Relaxed structures from a DFT study of a Si vacancy near the interface of HfO2 on Si(001)

They can include metastable forms and reference structures, such as a clean host or a free molecule. Learned potentials proposed many of the starting structures, and made any amorphous part.

A periodic cell (H4Hf39O90Si103, charge -4), relaxed in r2SCAN:
236
Lattice="10.8885 0 0 0 10.8885 0 -0.3885 -0.5417 31.6355" pbc="T T T"
O 1.322 9.323 0.154
O 1.211 4.141 0.254
Si 7.622 8.355 0.389
Si 0.163 10.463 0.421
Si 5.33 10.677 0.438
Si 2.415 3.056 0.562
Si 5.83 4.95 0.742
Si -0.005 5.17 0.675
Si 2.382 8.202 0.721
Si 7.432 3.153 0.751
Si 1.242 1.295 1.693
Si 9.318 9.454 1.693
Si 6.518 1.302 1.837
Si 9.312 4.002 1.929
Si 3.983 4.082 1.944
Si 6.697 6.771 1.908
Si 3.919 9.482 1.907
Si 1.138 6.725 2
Si 8.018 -0.035 3.1
Si 10.725 2.579 3.146
Si 2.552 0.005 3.194
Si 5.28 8.094 3.233
Si 10.613 8.13 3.207
Si 5.218 2.621 3.289
Si 2.6 5.425 3.28
Si 8.064 5.454 3.297
Si 1.202 3.99 4.537
Si 1.152 9.5 4.535
Si 6.67 9.496 4.526
Si 9.361 1.279 4.553
Si 6.642 4.033 4.58
Si 3.923 6.775 4.648
Si 3.881 1.289 4.66
Si 9.388 6.781 4.68
Si 5.296 -0.067 5.929
Si 10.692 -0.052 5.931
Si 8.036 2.662 5.917
Si 10.778 5.38 5.928
Si 2.531 8.137 5.923
Si 7.993 8.151 5.943
Si 2.533 2.669 5.967
Si 5.279 5.394 5.957
Si 1.156 1.306 7.301
Si 6.653 1.31 7.293
Si 3.914 4.032 7.326
Si 9.412 4.028 7.284
Si 1.22 6.747 7.322
Si 6.645 6.78 7.295
Si 3.916 9.464 7.289
Si 9.356 9.483 7.327
Si 2.542 -0.059 8.609
Si 8.056 5.432 8.593
Si 8.004 -0.037 8.681
Si 5.29 2.66 8.657
Si 10.746 2.686 8.691
Si 2.576 5.396 8.705
Si 5.259 8.092 8.662
Si 10.724 8.106 8.662
Si 6.705 4.083 9.939
Si 3.877 1.281 9.986
Si 9.371 1.333 10.043
Si 9.387 6.741 10.045
Si 1.217 9.467 10.016
Si 6.611 9.472 10.023
Si 1.25 4.009 10.103
Si 3.957 6.723 10.084
Si -0.115 -0.01 11.366
Si 5.226 -0.039 11.367
Si 7.978 2.721 11.354
Si 5.354 5.322 11.401
Si 10.741 5.375 11.427
Si 2.576 8.111 11.393
Si 7.966 8.093 11.365
Si 2.695 2.671 11.472
Si 6.253 1.685 12.598
Si 9.277 9.579 12.616
Si 1.251 1.319 12.805
Si 9.34 4.047 12.81
Si 1.308 6.679 12.76
Si 6.662 6.705 12.797
Si 3.878 9.489 12.807
Si 4.427 3.69 12.867
Si 7.782 0.232 13.775
Si 10.668 8.138 13.926
Si 2.861 5.213 14.069
Si 5.233 8.057 14.117
Si -0.108 2.717 14.162
Si 2.582 -0.004 14.256
Si 7.933 5.308 14.256
Si 6.652 9.62 15.128
Si 9.17 1.372 15.283
Si 6.297 3.944 15.386
Si 9.468 6.736 15.364
Si 1.093 9.424 15.376
Si 4.043 1.339 15.538
Si 1.394 4.051 15.518
Si 3.955 6.673 15.631
Si 8.136 8.357 16.357
Si 10.298 -0.263 16.495
Si 1.992 7.617 16.578
Si 5.507 -0.015 16.741
Si 7.512 2.348 16.673
Si 0.369 5.857 16.65
Si 3.001 2.911 16.905
Si 5.214 5.164 17.097
O 9.167 9.506 17.188
O 6.624 1.081 17.348
O 7.022 7.683 17.308
O 4.087 3.996 17.705
H 8.155 2.978 17.868
O 10.592 0.443 17.986
H 2.195 8.034 17.991
O 5.064 9.852 18.022
O 0 5.429 18.189
O 2.412 2.392 18.39
O 5.798 5.767 18.551
Hf 5.991 8.004 18.966
Hf 9.215 10.247 19.257
Hf 0.989 1.399 19.408
O 7.707 9.002 19.418
O 1.681 10.311 19.539
O 3.917 7.903 19.591
Hf 3.694 10.008 19.678
O 10.576 2.852 19.768
O 8.078 0.909 19.882
Hf 10.13 4.88 19.912
O 8.601 6.188 19.857
O 4.301 1.086 19.954
O 5.945 3.032 20.048
Hf 3.893 3.201 20.061
O 10.109 8.778 20.287
Hf 6.818 4.998 20.398
O 2.463 4.594 20.473
O 8.496 3.802 20.598
O 6.52 7.163 20.739
O 5.472 9.783 20.668
O 10.481 0.398 20.764
Hf 6.231 0.965 20.753
O 4.804 5.105 21.023
O 2.044 1.98 21.062
Hf 3.344 6.644 21.122
Hf 8.378 7.873 21.158
Hf 9.215 2.046 21.33
O 0.328 5.286 21.531
Hf 0.854 9.609 21.456
O 1.507 7.667 21.573
O 2.94 10.098 21.634
O 7.625 9.907 21.907
O 7.334 1.977 22.17
O 3.989 2.941 22.188
Hf 1.675 3.817 22.254
O 4.416 7.691 22.338
O 9.132 6.372 22.435
O 6.889 4.974 22.473
O 5.255 0.553 22.649
O -0.231 2.836 22.553
Hf 3.21 0.923 22.69
Hf 5.697 9.144 22.734
O 10.174 8.748 22.846
O 3.029 5.458 22.931
Hf 0.159 6.776 22.986
Hf 5.004 4.541 23.173
O 1.046 -0.242 23.269
O 7.399 7.975 23.26
O 9.203 0.786 23.435
O 2.039 2.271 23.676
Hf 8.618 9.764 23.716
Hf 7.822 6.02 24.009
Hf 0.205 1.499 24.076
Hf 6.804 1.507 24.073
O 0.862 5.061 24.062
O 5.968 3.249 24.345
O 1.646 7.748 24.342
O 6.654 10.379 24.426
O 3.315 -0.216 24.469
O 5.718 5.997 24.516
O 9.943 6.674 24.848
O 4.963 8.605 24.762
Hf 2.62 6.007 24.947
O 3.659 4.252 25.099
O 8.545 4.432 25.227
Hf 1.668 9.609 25.241
O 0.249 2.881 25.538
O 5.145 1.365 25.624
O 8.831 9.627 25.716
O 0.739 0.431 25.794
O 7.981 1.525 25.788
Hf 10.522 4.83 25.773
O 7.656 7.052 25.846
Hf 4.783 10.297 25.886
Hf 5.681 7.272 26.094
Hf 4.38 3.011 26.42
O 3.67 6.845 26.492
O 1.422 5.686 26.558
Hf 9.419 7.791 26.57
O 0.342 8.747 26.699
O 3.051 9.525 26.774
Hf 7.814 3.288 26.869
O 5.957 4.177 26.9
O 6.221 9.208 27.061
Hf 8.005 -0.137 27.334
Hf 0.484 1.842 27.357
O 2.513 2.702 27.359
O 9.792 3.401 27.366
O 9.901 6.015 27.523
O 9.822 0.515 27.865
O 4.509 0.324 27.961
O 7.116 1.699 28.062
Hf 2.383 6.69 28.14
O 6.123 6.73 28.116
O 8.917 8.915 28.221
O 1.442 0.237 28.549
O 3.7 5.277 28.678
Hf -0.067 9.738 28.702
O 4.748 2.946 28.777
O 7.843 4.331 28.753
Hf 3.124 9.95 28.817
Hf 5.873 4.886 28.902
Hf 10.117 4.646 29.037
O 1.625 8.477 28.982
O 0.541 2.986 29.098
O 6.929 -0.462 29.207
Hf 2.514 3.621 29.183
O 1.228 5.382 29.186
O 4.311 8.373 29.181
Hf 6.312 8.468 29.209
Hf 5.647 1.165 29.319
O 7.465 7.341 30.479
O 10.233 10.244 30.525
O 4.4 -0.097 30.618
O 2.785 2.413 30.746
O 5.377 4.853 30.808
H 7.232 2.28 30.889
O 9.802 5.115 30.923
H 2.645 6.989 31.19
O 6.041 8.972 31.537

A periodic cell (H4Hf39O90Si103, charge -4), relaxed in r2SCAN:
236
Lattice="10.8885 0 0 0 10.8885 0 -0.3885 -0.5417 31.6355" pbc="T T T"
O 1.3 9.323 0.145
O 1.197 4.14 0.246
Si 7.606 8.349 0.386
Si 0.145 10.467 0.418
Si 5.312 10.67 0.435
Si 2.401 3.054 0.551
Si 7.415 3.156 0.743
Si 5.811 4.95 0.739
Si 10.872 5.171 0.671
Si 2.36 8.202 0.713
Si 1.226 1.297 1.681
Si 9.299 9.453 1.68
Si 6.5 1.302 1.824
Si 9.295 4.003 1.916
Si 3.965 4.078 1.932
Si 6.677 6.77 1.901
Si 3.898 9.479 1.897
Si 1.119 6.729 1.994
Si 7.998 -0.036 3.08
Si 10.705 2.576 3.128
Si 2.533 0.006 3.179
Si 5.257 8.091 3.219
Si 10.588 8.131 3.195
Si 5.197 2.618 3.273
Si 2.582 5.422 3.258
Si 8.044 5.453 3.283
Si 9.335 1.277 4.531
Si 1.184 3.99 4.511
Si 1.128 9.505 4.517
Si 6.648 9.499 4.505
Si 3.856 1.29 4.643
Si 6.618 4.036 4.562
Si 3.895 6.771 4.626
Si 9.36 6.783 4.666
Si 5.27 -0.071 5.905
Si 10.664 -0.047 5.911
Si 2.511 2.673 5.943
Si 8.01 2.66 5.889
Si 5.248 5.396 5.934
Si 10.757 5.381 5.897
Si 2.502 8.131 5.892
Si 7.964 8.155 5.925
Si 9.385 4.031 7.242
Si 1.133 1.316 7.273
Si 6.633 1.305 7.263
Si 3.887 4.035 7.309
Si 1.194 6.746 7.294
Si 6.605 6.786 7.268
Si 3.885 9.456 7.251
Si 9.331 9.484 7.305
Si 8.036 5.442 8.536
Si 2.505 -0.077 8.562
Si 5.268 2.656 8.63
Si 5.213 8.095 8.646
Si 10.699 8.104 8.639
Si 7.977 -0.039 8.655
Si 10.714 2.698 8.656
Si 2.544 5.4 8.682
Si 3.841 1.254 9.928
Si 6.707 4.087 9.886
Si 9.353 1.336 10.004
Si 9.35 6.737 10.004
Si 1.201 9.456 9.993
Si 6.572 9.478 9.995
Si 1.183 4.046 10.078
Si 3.896 6.739 10.075
Si 5.18 -0.05 11.343
Si 10.734 -0.029 11.331
Si 7.993 2.737 11.314
Si 5.336 5.324 11.329
Si 7.937 8.098 11.323
Si 2.593 2.623 11.376
Si 10.712 5.441 11.434
Si 2.491 8.085 11.422
Si 6.268 1.685 12.529
Si 4.459 3.501 12.563
Si 9.207 9.607 12.595
Si 6.633 6.705 12.745
Si 1.209 1.29 12.775
Si 9.345 4.052 12.797
Si 3.847 9.469 12.791
Si 1.223 6.702 12.853
Si 7.752 0.247 13.766
Si 10.587 8.177 13.883
Si 5.237 8.048 14.094
Si 2.549 -0.018 14.23
Si -0.075 2.726 14.152
Si 7.915 5.337 14.213
Si 3.904 4.374 14.655
Si 6.651 9.605 15.125
Si 9.171 1.381 15.263
Si 1.064 9.407 15.346
Si 9.459 6.735 15.356
Si 1.545 3.997 15.477
Si 6.304 4.068 15.537
Si 3.966 1.306 15.597
Si 4.04 6.607 15.604
Si 2.024 7.544 16.435
Si 8.133 8.351 16.384
Si 10.302 -0.257 16.496
Si 0.422 5.798 16.554
Si 5.494 -0.042 16.734
Si 7.487 2.319 16.66
Si 2.997 2.912 16.99
Si 5.213 5.242 17.236
O 9.171 9.514 17.192
O 6.61 1.063 17.337
O 7.022 7.706 17.355
H 8.115 3.006 17.831
O 4.099 4.024 17.798
H 2.298 7.922 17.853
O 10.606 0.456 17.983
O 5.058 9.86 18.035
O 0.04 5.38 18.104
O 2.482 2.378 18.493
O 5.827 5.808 18.669
Hf 6.01 8.029 19.033
Hf 9.238 10.26 19.262
Hf 1.005 1.393 19.435
O 7.737 9.017 19.448
O 1.693 10.303 19.544
O 3.922 7.909 19.614
Hf 3.703 10.011 19.699
O 10.599 2.855 19.767
O 8.098 0.922 19.886
Hf 10.166 4.889 19.863
O 8.648 6.207 19.867
O 4.329 1.081 20.008
O 5.975 3.04 20.079
Hf 3.925 3.199 20.094
O 10.146 8.788 20.271
O 2.488 4.593 20.497
Hf 6.855 5.01 20.461
O 8.535 3.819 20.594
O 5.493 9.764 20.672
O 10.495 0.404 20.778
Hf 6.259 0.954 20.782
O 6.566 7.184 20.805
O 2.046 1.967 21.098
O 4.83 5.112 21.072
Hf 3.354 6.638 21.142
Hf 8.434 7.89 21.183
Hf 9.233 2.062 21.339
O 0.332 5.283 21.511
Hf 0.866 9.601 21.469
O 1.516 7.661 21.583
O 2.946 10.098 21.65
O 7.64 9.922 21.921
O 7.355 1.987 22.188
O 4.003 2.939 22.218
Hf 1.682 3.814 22.267
O 9.137 6.357 22.45
O 4.423 7.692 22.355
O 6.912 4.948 22.518
O -0.218 2.84 22.566
O 5.276 0.543 22.666
Hf 3.23 0.925 22.703
Hf 5.725 9.127 22.748
O 10.159 8.729 22.815
O 3.03 5.462 22.947
Hf 0.164 6.761 22.986
Hf 5.008 4.543 23.204
O 1.033 -0.266 23.294
O 7.429 7.985 23.291
O 9.215 0.793 23.449
O 2.051 2.264 23.693
Hf 8.633 9.773 23.733
Hf 7.839 6.025 24.033
Hf 0.217 1.496 24.089
Hf 6.818 1.507 24.093
O 0.863 5.056 24.064
O 1.641 7.749 24.345
O 5.959 3.241 24.382
O 6.681 10.381 24.439
O 3.318 -0.215 24.478
O 5.733 6.004 24.529
O 4.981 8.611 24.767
O 9.951 6.675 24.856
Hf 2.621 6.018 24.958
O 3.667 4.264 25.106
O 8.554 4.433 25.243
Hf 1.67 9.609 25.249
O 0.255 2.882 25.545
O 5.16 1.353 25.639
O 8.848 9.629 25.728
O 0.748 0.433 25.808
O 7.994 1.527 25.802
Hf 10.531 4.83 25.784
O 7.667 7.052 25.87
Hf 4.782 10.295 25.899
Hf 5.691 7.277 26.106
Hf 4.401 3.016 26.414
O 3.676 6.859 26.492
O 1.429 5.691 26.567
Hf 9.431 7.792 26.584
O 0.351 8.748 26.708
O 3.053 9.528 26.784
Hf 7.826 3.289 26.887
O 5.97 4.182 26.909
O 6.224 9.207 27.072
Hf 8.011 -0.137 27.345
Hf 0.495 1.845 27.366
O 2.529 2.704 27.354
O 9.805 3.406 27.377
O 9.912 6.016 27.532
O 9.828 0.521 27.872
O 4.514 0.32 27.971
O 7.121 1.698 28.072
O 6.126 6.732 28.122
Hf 2.402 6.704 28.152
O 8.926 8.919 28.23
O 1.447 0.243 28.559
O 3.715 5.279 28.668
Hf -0.063 9.744 28.711
O 4.757 2.946 28.78
O 7.851 4.33 28.763
Hf 3.124 9.956 28.83
Hf 5.883 4.889 28.909
Hf 10.14 4.652 29.045
O 1.623 8.485 28.994
O 0.559 2.993 29.1
O 6.93 -0.465 29.217
Hf 2.534 3.624 29.177
O 1.246 5.389 29.193
O 4.292 8.354 29.17
Hf 6.297 8.469 29.216
Hf 5.652 1.165 29.327
O 7.449 7.334 30.477
O 10.219 10.259 30.524
O 4.385 -0.11 30.611
O 2.784 2.413 30.741
O 5.359 4.856 30.806
H 7.212 2.283 30.879
O 9.797 5.128 30.921
H 2.623 6.988 31.183
O 6.023 8.965 31.531

A periodic cell (H4Hf39O90Si103, charge -3, net moment 1 μB), relaxed in r2SCAN:
236
Lattice="10.8885 0 0 0 10.8885 0 -0.3885 -0.5417 31.6355" pbc="T T T"
O 1.31 9.328 0.147
O 1.193 4.139 0.258
Si 7.619 8.359 0.384
Si 0.15 10.467 0.407
Si 5.332 10.685 0.43
Si 2.402 3.058 0.545
Si 7.428 3.163 0.739
Si 5.818 4.957 0.73
Si 10.869 5.175 0.663
Si 2.372 8.205 0.701
Si 1.229 1.298 1.677
Si 9.309 9.46 1.685
Si 6.514 1.315 1.831
Si 9.297 4.01 1.922
Si 3.969 4.085 1.928
Si 6.684 6.778 1.898
Si 3.909 9.486 1.888
Si 1.125 6.733 1.983
Si 8 -0.033 3.091
Si 10.713 2.582 3.133
Si 2.537 0.006 3.176
Si 5.266 8.102 3.221
Si 10.601 8.137 3.197
Si 5.205 2.632 3.279
Si 2.583 5.425 3.258
Si 8.045 5.458 3.289
Si 9.339 1.285 4.53
Si 1.188 3.996 4.515
Si 1.135 9.51 4.518
Si 6.652 9.504 4.512
Si 3.861 1.297 4.637
Si 6.62 4.045 4.569
Si 3.899 6.779 4.618
Si 9.366 6.79 4.662
Si 5.275 -0.065 5.908
Si 10.672 -0.045 5.911
Si 2.513 2.679 5.944
Si 8.009 2.669 5.893
Si 5.251 5.401 5.938
Si 10.761 5.385 5.901
Si 2.505 8.138 5.895
Si 7.968 8.159 5.93
Si 9.387 4.038 7.246
Si 1.135 1.322 7.275
Si 6.634 1.312 7.268
Si 3.889 4.04 7.31
Si 1.196 6.753 7.296
Si 6.606 6.792 7.271
Si 3.889 9.462 7.254
Si 9.336 9.488 7.308
Si 8.033 5.445 8.544
Si 2.503 -0.072 8.567
Si 5.27 2.663 8.636
Si 10.702 8.11 8.646
Si 7.978 -0.035 8.661
Si 10.716 2.703 8.661
Si 2.543 5.404 8.687
Si 5.216 8.103 8.651
Si 3.842 1.26 9.93
Si 6.707 4.09 9.892
Si 9.355 1.34 10.007
Si 9.351 6.741 10.006
Si 1.202 9.461 9.997
Si 6.573 9.483 10
Si 1.182 4.051 10.08
Si 3.897 6.745 10.075
Si 5.182 -0.042 11.349
Si 10.736 -0.024 11.338
Si 7.991 2.738 11.322
Si 5.336 5.331 11.332
Si 7.937 8.101 11.329
Si 2.592 2.628 11.379
Si 10.711 5.444 11.438
Si 2.492 8.09 11.426
Si 6.267 1.69 12.54
Si 4.457 3.507 12.563
Si 9.209 9.609 12.599
Si 6.63 6.711 12.75
Si 1.21 1.296 12.779
Si 9.344 4.054 12.8
Si 3.848 9.474 12.794
Si 1.221 6.707 12.851
Si 7.756 0.248 13.773
Si 10.587 8.175 13.889
Si 5.239 8.055 14.099
Si 2.548 -0.015 14.234
Si -0.07 2.731 14.157
Si 7.911 5.341 14.215
Si 3.904 4.397 14.645
Si 6.66 9.603 15.131
Si 9.171 1.387 15.269
Si 1.062 9.41 15.347
Si 9.464 6.729 15.363
Si 1.558 3.991 15.484
Si 6.287 4.079 15.539
Si 3.966 1.302 15.599
Si 4.041 6.622 15.613
Si 2.023 7.554 16.446
Si 8.135 8.344 16.397
Si 10.3 -0.253 16.506
Si 0.432 5.797 16.563
Si 5.494 -0.045 16.739
Si 7.473 2.323 16.661
Si 3 2.902 17.003
Si 5.205 5.247 17.245
O 9.172 9.512 17.191
O 6.606 1.065 17.338
O 7.016 7.702 17.355
H 8.098 3.029 17.821
O 4.095 4.025 17.791
H 2.295 7.931 17.862
O 10.603 0.457 17.987
O 5.05 9.857 18.029
O 0.044 5.372 18.104
O 2.483 2.37 18.496
O 5.821 5.808 18.671
Hf 6.007 8.028 19.042
Hf 9.238 10.258 19.269
Hf 1.004 1.39 19.446
O 7.738 9.014 19.444
O 1.688 10.298 19.543
O 3.919 7.904 19.61
Hf 3.696 10.006 19.701
O 10.596 2.851 19.768
O 8.097 0.921 19.882
Hf 10.163 4.883 19.867
O 8.644 6.202 19.861
O 4.33 1.073 20.006
O 5.976 3.036 20.072
Hf 3.929 3.192 20.108
O 10.147 8.781 20.269
O 2.486 4.584 20.499
Hf 6.854 5.003 20.464
O 8.535 3.815 20.598
O 5.493 9.753 20.664
O 10.493 0.398 20.781
Hf 6.26 0.943 20.78
O 6.565 7.18 20.807
O 2.048 1.96 21.102
O 4.829 5.102 21.072
Hf 3.351 6.63 21.141
Hf 8.436 7.884 21.181
Hf 9.229 2.057 21.343
O 0.33 5.277 21.51
Hf 0.864 9.592 21.47
O 1.515 7.653 21.583
O 2.943 10.092 21.649
O 7.638 9.919 21.915
O 7.347 1.982 22.184
O 4.01 2.927 22.222
Hf 1.677 3.808 22.27
O 9.134 6.349 22.444
O 4.419 7.686 22.351
O 6.91 4.942 22.517
O -0.22 2.834 22.566
O 5.275 0.528 22.663
Hf 3.23 0.916 22.706
Hf 5.723 9.117 22.743
O 10.154 8.722 22.809
O 3.029 5.454 22.944
Hf 0.159 6.756 22.984
Hf 5.008 4.535 23.206
O 1.028 -0.278 23.297
O 7.43 7.982 23.288
O 9.211 0.791 23.442
O 2.049 2.255 23.693
Hf 8.631 9.77 23.728
Hf 7.835 6.022 24.029
Hf 0.214 1.486 24.088
Hf 6.814 1.502 24.087
O 0.861 5.049 24.06
O 1.635 7.741 24.346
O 5.97 3.242 24.389
O 6.681 10.375 24.442
O 3.313 -0.226 24.479
O 5.726 6.001 24.524
O 4.978 8.605 24.762
O 9.946 6.669 24.852
Hf 2.619 6.01 24.951
O 3.664 4.255 25.1
O 8.55 4.428 25.234
Hf 1.668 9.601 25.247
O 0.251 2.873 25.544
O 5.152 1.349 25.623
O 8.858 9.624 25.723
O 0.744 0.422 25.809
O 7.995 1.522 25.795
Hf 10.524 4.819 25.776
O 7.66 7.045 25.868
Hf 4.786 10.29 25.89
Hf 5.683 7.27 26.1
Hf 4.393 3.007 26.407
O 3.668 6.85 26.491
O 1.422 5.676 26.557
Hf 9.424 7.784 26.579
O 0.353 8.733 26.719
O 3.058 9.515 26.782
Hf 7.814 3.289 26.871
O 5.957 4.184 26.904
O 6.23 9.207 27.064
Hf 8.01 -0.134 27.331
Hf 0.489 1.838 27.363
O 2.521 2.701 27.35
O 9.792 3.395 27.371
O 9.907 6.007 27.526
O 9.826 0.51 27.87
O 4.509 0.326 27.958
O 7.115 1.703 28.057
Hf 2.369 6.687 28.133
O 6.12 6.733 28.119
O 8.915 8.91 28.227
O 1.444 0.235 28.559
O 3.697 5.286 28.673
Hf -0.063 9.734 28.699
O 4.746 2.95 28.776
O 7.841 4.332 28.755
Hf 3.128 9.947 28.815
Hf 5.872 4.891 28.897
Hf 10.118 4.641 29.035
O 1.636 8.475 28.995
O 0.548 2.986 29.098
O 6.934 -0.453 29.209
Hf 2.523 3.623 29.168
O 1.226 5.38 29.189
O 4.337 8.398 29.207
Hf 6.33 8.475 29.199
Hf 5.645 1.167 29.307
O 7.467 7.341 30.482
O 10.215 10.248 30.519
O 4.404 -0.073 30.627
O 2.781 2.42 30.74
O 5.361 4.858 30.802
H 7.231 2.291 30.882
O 9.785 5.122 30.919
H 2.636 6.986 31.177
O 6.052 8.987 31.551

A periodic cell (H4Hf39O90Si103, charge -3, net moment 1 μB), relaxed in r2SCAN:
236
Lattice="10.8885 0 0 0 10.8885 0 -0.3885 -0.5417 31.6355" pbc="T T T"
O 1.354 9.329 0.157
O 1.228 4.142 0.264
Si 7.65 8.363 0.387
Si 0.183 10.459 0.414
Si 5.37 10.693 0.442
Si 2.431 3.055 0.557
Si 5.852 4.953 0.737
Si 0.008 5.17 0.668
Si 2.412 8.203 0.712
Si 7.464 3.157 0.75
Si 1.26 1.294 1.691
Si 9.345 9.454 1.701
Si 6.555 1.312 1.853
Si 9.333 4.004 1.937
Si 4.005 4.08 1.944
Si 6.72 6.775 1.906
Si 3.95 9.485 1.9
Si 1.162 6.727 1.99
Si 8.042 -0.037 3.116
Si 2.577 0.001 3.193
Si 10.751 2.58 3.156
Si 5.306 8.101 3.239
Si 10.646 8.13 3.215
Si 5.246 2.629 3.3
Si 2.619 5.423 3.282
Si 8.083 5.455 3.303
Si 1.225 3.992 4.544
Si 1.181 9.502 4.54
Si 6.692 9.498 4.538
Si 9.384 1.281 4.559
Si 6.666 4.04 4.591
Si 3.944 6.78 4.645
Si 3.904 1.29 4.658
Si 9.412 6.782 4.681
Si 5.318 -0.068 5.941
Si 10.722 -0.052 5.938
Si 8.056 2.668 5.928
Si 10.798 5.38 5.94
Si 2.553 8.142 5.935
Si 2.558 2.672 5.972
Si 5.3 5.394 5.964
Si 8.015 8.149 5.952
Si 1.188 1.309 7.308
Si 6.674 1.315 7.301
Si 3.935 4.034 7.336
Si 9.436 4.027 7.301
Si 1.244 6.746 7.332
Si 6.666 6.776 7.302
Si 3.939 9.465 7.306
Si 9.38 9.483 7.328
Si 2.571 -0.048 8.632
Si 8.066 5.422 8.609
Si 8.025 -0.038 8.682
Si -0.102 2.688 8.706
Si 5.309 2.665 8.675
Si 2.596 5.393 8.724
Si 5.281 8.084 8.679
Si 10.746 8.109 8.67
Si 3.898 1.298 10.019
Si 9.399 1.334 10.035
Si 6.715 4.081 9.966
Si 9.405 6.737 10.043
Si 1.238 9.473 10.019
Si 6.63 9.474 10.021
Si 1.295 4.001 10.137
Si 3.978 6.712 10.109
Si -0.091 -0.004 11.37
Si 5.253 -0.047 11.374
Si 8.009 2.709 11.35
Si -0.13 5.373 11.428
Si 2.591 8.116 11.399
Si 7.987 8.1 11.359
Si 2.765 2.698 11.549
Si 5.365 5.306 11.452
Si 6.316 1.651 12.601
Si 9.313 9.561 12.609
Si 1.261 1.338 12.807
Si 9.35 4.051 12.802
Si 1.315 6.684 12.758
Si 6.67 6.735 12.789
Si 3.886 9.497 12.81
Si 4.53 3.716 13.051
Si 7.819 0.196 13.764
Si 10.677 8.124 13.939
Si 2.85 5.242 14.094
Si 5.228 8.065 14.128
Si 2.567 -0.005 14.25
Si -0.11 2.728 14.166
Si 7.934 5.328 14.226
Si 6.651 9.625 15.127
Si 9.158 1.385 15.272
Si 6.209 3.982 15.281
Si 9.452 6.737 15.38
Si 1.075 9.441 15.388
Si 3.998 1.341 15.546
Si 1.376 4.068 15.526
Si 3.917 6.717 15.653
Si 8.118 8.363 16.367
Si 10.274 -0.242 16.507
Si 7.428 2.362 16.577
Si 1.957 7.647 16.614
Si 5.481 -0.013 16.729
Si 0.351 5.865 16.672
Si 2.962 2.912 16.911
Si 5.16 5.179 17.081
O 9.153 9.513 17.186
O 6.587 1.108 17.313
O 7.002 7.68 17.304
H 8.005 3.127 17.729
O 4.061 3.998 17.682
O 10.57 0.451 17.995
H 2.148 8.055 18.029
O 5.043 9.861 18.008
O -0.008 5.429 18.205
O 2.39 2.397 18.397
O 5.791 5.749 18.519
Hf 5.973 8.005 18.966
Hf 9.201 10.245 19.266
Hf 0.973 1.398 19.421
O 7.692 8.999 19.409
O 1.662 10.307 19.537
O 3.903 7.896 19.579
Hf 3.675 10.004 19.677
O 10.557 2.848 19.771
O 8.583 6.179 19.848
O 8.06 0.91 19.87
O 4.284 1.078 19.949
Hf 10.112 4.874 19.924
O 5.93 3.022 20.039
Hf 3.879 3.194 20.074
O 10.093 8.769 20.287
Hf 6.802 4.986 20.387
O 2.446 4.587 20.475
O 8.478 3.794 20.599
Hf 6.216 0.956 20.748
O 6.502 7.151 20.724
O 5.459 9.771 20.653
O 10.463 0.391 20.768
O 4.789 5.095 21.009
O 2.031 1.973 21.067
Hf 3.328 6.637 21.116
Hf 8.361 7.863 21.151
Hf 9.197 2.039 21.335
O 0.316 5.281 21.536
Hf 0.839 9.599 21.456
O 1.495 7.66 21.568
O 2.927 10.089 21.63
O 7.611 9.903 21.895
O 7.313 1.971 22.166
O 3.981 2.93 22.189
Hf 1.66 3.812 22.259
O 4.404 7.685 22.327
O 9.119 6.366 22.425
O 6.874 4.97 22.463
O 5.239 0.537 22.643
O -0.246 2.831 22.553
Hf 3.194 0.912 22.692
Hf 5.683 9.138 22.728
O 10.163 8.743 22.843
O 3.021 5.454 22.925
Hf 0.145 6.772 22.984
Hf 4.994 4.535 23.169
O 7.385 7.969 23.247
O 1.038 -0.25 23.269
O 9.189 0.781 23.421
O 2.025 2.263 23.677
Hf 8.605 9.759 23.707
Hf 7.808 6.015 24
Hf 0.192 1.49 24.074
Hf 6.789 1.502 24.069
O 0.853 5.054 24.057
O 5.96 3.248 24.349
O 1.633 7.742 24.34
O 6.645 10.372 24.423
O 3.302 -0.226 24.469
O 5.703 5.992 24.509
O 9.93 6.666 24.84
O 4.951 8.597 24.756
Hf 2.611 6.001 24.938
O 3.645 4.244 25.09
O 8.533 4.427 25.214
Hf 1.659 9.602 25.237
O 0.236 2.871 25.535
O 5.135 1.358 25.611
O 8.832 9.622 25.706
O 0.726 0.419 25.793
O 7.975 1.522 25.776
Hf 10.507 4.819 25.763
O 7.642 7.046 25.838
Hf 4.781 10.291 25.878
Hf 5.667 7.265 26.089
Hf 4.37 3.006 26.408
O 1.406 5.67 26.545
O 3.656 6.834 26.49
Hf 9.405 7.783 26.562
O 0.336 8.731 26.709
O 3.05 9.51 26.772
Hf 7.798 3.289 26.856
O 5.94 4.183 26.892
O 6.222 9.208 27.05
Hf 7.998 -0.132 27.317
Hf 0.475 1.834 27.354
O 2.501 2.699 27.352
O 9.776 3.392 27.36
O 9.888 6.005 27.514
O 9.816 0.503 27.864
O 4.498 0.328 27.951
O 7.107 1.706 28.045
Hf 2.341 6.668 28.119
O 6.111 6.733 28.113
O 8.898 8.905 28.216
O 1.435 0.226 28.547
O 7.828 4.333 28.745
O 3.677 5.282 28.686
Hf -0.071 9.727 28.688
O 4.734 2.951 28.768
Hf 3.125 9.935 28.8
Hf 5.855 4.888 28.89
Hf 10.092 4.634 29.028
O 1.636 8.463 28.978
O 0.526 2.976 29.096
O 6.933 -0.448 29.193
Hf 2.501 3.615 29.174
O 1.202 5.369 29.18
O 4.363 8.429 29.227
Hf 6.353 8.475 29.194
Hf 5.636 1.167 29.299
O 7.491 7.346 30.483
O 10.237 10.222 30.523
O 4.438 -0.051 30.649
O 2.79 2.413 30.741
O 5.386 4.847 30.805
H 7.262 2.279 30.895
O 9.799 5.102 30.925
H 2.672 6.987 31.183
O 6.089 8.996 31.559
